Relaxed surfaces of LaRuIrSi2 (I-4m2)

Miller indices refer to the conventional cell with roughly a = 4.2 Å, c = 10.1 Å. A slab's termination, or an adsorbate's site, needn't be the most stable one. Unless it was free, the lattice is the bulk crystal's, which may come from another functional.

A (001) slab (4 Ir, 4 La, 4 Ru and 8 Si atoms), relaxed in r2SCAN:
20
Lattice="5.9144 0 0 0 5.9144 0 0 0 25.7914" pbc="T T F"
La 0 0 8.141
Si 2.957 0 9.205
Si 0 2.957 9.205
Ru 1.504 1.504 10.352
Ir 4.417 1.497 10.384
Ir 1.497 4.417 10.384
Ru 4.411 4.411 10.352
Si 0 0 11.5
Si 2.957 2.957 11.577
La 2.957 0 12.896
La 0 2.957 12.896
Si 0 0 14.215
Si 2.957 2.957 14.291
Ir 1.46 1.46 15.407
Ru 4.461 1.454 15.439
Ru 1.454 4.461 15.439
Ir 4.455 4.455 15.407
Si 2.957 0 16.586
Si 0 2.957 16.586
La 2.957 2.957 17.651

A (001) slab with H added as an adsorbate (1 H, 8 Ir, 8 La, 8 Ru and 16 Si atoms), relaxed in r2SCAN with the first 22 atoms held:
41
Lattice="5.9144 5.9144 0 -5.9144 5.9144 0 0 0 25.7914" pbc="T T F"
La 0 0 6.891
La 0 5.914 6.891
Si 0 2.957 7.955
Si -2.957 5.914 7.955
Si 2.957 5.914 7.955
Si 0 8.872 7.955
Ir -1.497 1.497 9.134
Ru 1.504 1.504 9.102
Ir -4.417 4.417 9.134
Ru -1.504 4.411 9.102
Ir 1.497 4.417 9.134
Ru 4.411 4.411 9.102
Ir -1.497 7.412 9.134
Ru 1.504 7.418 9.102
Si 0 0 10.25
Si -2.957 2.957 10.327
Si 2.957 2.957 10.327
Si 0 5.914 10.25
La 0 2.957 11.646
La -2.957 5.914 11.646
La 2.957 5.914 11.646
La 0 8.872 11.646
Si 0.009 0.012 12.972
Si 0 5.9 12.97
Si -2.958 8.869 13.049
Si 2.95 8.875 13.04
Ir 1.461 1.472 14.191
Ir -1.469 4.448 14.174
Ru -4.46 4.464 14.191
Ru 1.462 4.455 14.215
Ir 4.456 4.458 14.156
Ru -1.456 7.363 14.192
Ir 1.457 7.371 14.155
Ru 4.446 7.368 14.196
Si -0.01 2.958 15.306
Si 2.952 5.915 15.341
Si 0.008 8.871 15.331
Si -2.964 5.912 15.361
La -2.913 2.964 16.42
La -2.887 8.859 16.412
H -0.225 2.952 16.884

A (001) slab with CO added as an adsorbate (1 C, 8 Ir, 8 La, 1 O, 8 Ru and 16 Si atoms), relaxed in r2SCAN with the first 22 atoms held:
42
Lattice="5.9144 5.9144 0 -5.9144 5.9144 0 0 0 25.7914" pbc="T T F"
La 0 0 6.891
La 0 5.914 6.891
Si 0 2.957 7.955
Si -2.957 5.914 7.955
Si 2.957 5.914 7.955
Si 0 8.872 7.955
Ir -1.497 1.497 9.134
Ru 1.504 1.504 9.102
Ir -4.417 4.417 9.134
Ru -1.504 4.411 9.102
Ir 1.497 4.417 9.134
Ru 4.411 4.411 9.102
Ir -1.497 7.412 9.134
Ru 1.504 7.418 9.102
Si 0 0 10.25
Si -2.957 2.957 10.327
Si 2.957 2.957 10.327
Si 0 5.914 10.25
La 0 2.957 11.646
La -2.957 5.914 11.646
La 2.957 5.914 11.646
La 0 8.872 11.646
Si -2.957 2.98 13.021
Si 2.956 2.96 13.045
Si -5.894 5.91 12.975
Si -0.019 5.918 12.979
Ru -1.451 1.483 14.126
Ir 1.456 7.4 14.114
Ru -4.452 4.453 14.174
Ir -1.464 4.452 14.157
Ru 1.46 4.456 14.187
Ir 4.448 4.454 14.161
Ir -4.444 7.381 14.168
Ru -1.466 7.38 14.187
Si 2.964 5.953 15.239
Si -0.004 2.955 15.309
Si -2.958 5.901 15.3
Si 0.004 8.876 15.31
La 2.938 3.186 16.547
La 2.977 8.498 16.611
C 2.971 5.81 17.114
O 3.001 6.634 18.087

A (001) slab with CO added as an adsorbate (1 C, 8 Ir, 8 La, 1 O, 8 Ru and 16 Si atoms), relaxed in r2SCAN with the first 22 atoms held:
42
Lattice="5.9144 5.9144 0 -5.9144 5.9144 0 0 0 25.7914" pbc="T T F"
La 0 0 6.891
La 0 5.914 6.891
Si 0 2.957 7.955
Si -2.957 5.914 7.955
Si 2.957 5.914 7.955
Si 0 8.872 7.955
Ir -1.497 1.497 9.134
Ru 1.504 1.504 9.102
Ir -4.417 4.417 9.134
Ru -1.504 4.411 9.102
Ir 1.497 4.417 9.134
Ru 4.411 4.411 9.102
Ir -1.497 7.412 9.134
Ru 1.504 7.418 9.102
Si 0 0 10.25
Si -2.957 2.957 10.327
Si 2.957 2.957 10.327
Si 0 5.914 10.25
La 0 2.957 11.646
La -2.957 5.914 11.646
La 2.957 5.914 11.646
La 0 8.872 11.646
Si -0.004 5.939 12.988
Si -2.935 8.871 13.023
Si 2.935 8.872 13.023
Si 0.004 11.804 12.988
Ir -1.484 4.451 14.121
Ru 1.483 4.456 14.134
Ir -4.43 7.378 14.121
Ru 4.431 7.373 14.134
Ru -1.465 7.384 14.188
Ir 1.465 7.389 14.173
Ir -1.465 10.354 14.173
Ru 1.465 10.36 14.188
Si 0 2.957 15.192
Si -2.957 5.914 15.31
Si 2.957 5.914 15.303
Si 0 8.872 15.309
La -2.6 2.936 16.609
La 2.6 2.979 16.609
C 0 2.957 16.945
O 0 2.957 18.193

A (001) slab with CO added as an adsorbate (1 C, 8 Ir, 8 La, 1 O, 8 Ru and 16 Si atoms), relaxed in r2SCAN with the first 22 atoms held:
42
Lattice="5.9144 5.9144 0 -5.9144 5.9144 0 0 0 25.7914" pbc="T T F"
La 0 0 6.891
La 0 5.914 6.891
Si 0 2.957 7.955
Si -2.957 5.914 7.955
Si 2.957 5.914 7.955
Si 0 8.872 7.955
Ir -1.497 1.497 9.134
Ru 1.504 1.504 9.102
Ir -4.417 4.417 9.134
Ru -1.504 4.411 9.102
Ir 1.497 4.417 9.134
Ru 4.411 4.411 9.102
Ir -1.497 7.412 9.134
Ru 1.504 7.418 9.102
Si 0 0 10.25
Si -2.957 2.957 10.327
Si 2.957 2.957 10.327
Si 0 5.914 10.25
La 0 2.957 11.646
La -2.957 5.914 11.646
La 2.957 5.914 11.646
La 0 8.872 11.646
Si -0.005 0.004 12.978
Si -2.948 2.948 13.044
Si 2.955 2.96 13.024
Si 0.004 5.91 12.959
Ru -1.453 7.368 14.138
Ru -1.461 1.46 14.221
Ir 1.466 1.465 14.154
Ir -1.461 4.45 14.156
Ir 4.448 4.448 14.155
Ru -4.454 4.453 14.175
Ru 1.456 4.459 14.163
Ir 1.464 7.376 14.156
Si 0.023 2.965 15.331
Si -2.946 5.927 15.296
Si 2.948 5.892 15.332
Si -0.012 8.861 15.298
La -2.931 2.935 16.411
La 2.839 3.073 16.524
C 1.146 4.734 17.619
O 0.405 5.462 18.121

A (001) slab (8 Ir, 8 La, 8 Ru and 16 Si atoms), relaxed in r2SCAN with the first 22 atoms held:
40
Lattice="5.9144 5.9144 0 -5.9144 5.9144 0 0 0 25.7914" pbc="T T F"
La 0 0 6.891
La 0 5.914 6.891
Si 0 2.957 7.955
Si -2.957 5.914 7.955
Si 2.957 5.914 7.955
Si 0 8.872 7.955
Ir -1.497 1.497 9.134
Ru 1.504 1.504 9.102
Ir -4.417 4.417 9.134
Ru -1.504 4.411 9.102
Ir 1.497 4.417 9.134
Ru 4.411 4.411 9.102
Ir -1.497 7.412 9.134
Ru 1.504 7.418 9.102
Si 0 0 10.25
Si -2.957 2.957 10.327
Si 2.957 2.957 10.327
Si 0 5.914 10.25
La 0 2.957 11.646
La -2.957 5.914 11.646
La 2.957 5.914 11.646
La 0 8.872 11.646
Si 2.958 2.957 13.04
Si 0.002 5.913 12.955
Si 5.913 5.915 12.955
Si 2.957 8.869 13.044
Ru -1.452 1.452 14.192
Ir 1.458 1.458 14.154
Ru -4.462 4.463 14.186
Ir -1.458 4.455 14.154
Ru 1.453 4.462 14.19
Ir 4.456 4.456 14.155
Ru -1.452 7.366 14.186
Ir 1.458 7.372 14.157
Si 0.001 2.956 15.335
Si -2.957 5.914 15.331
Si 2.957 5.913 15.34
Si 0 8.871 15.334
La -2.955 8.872 16.399
La 2.958 8.865 16.398
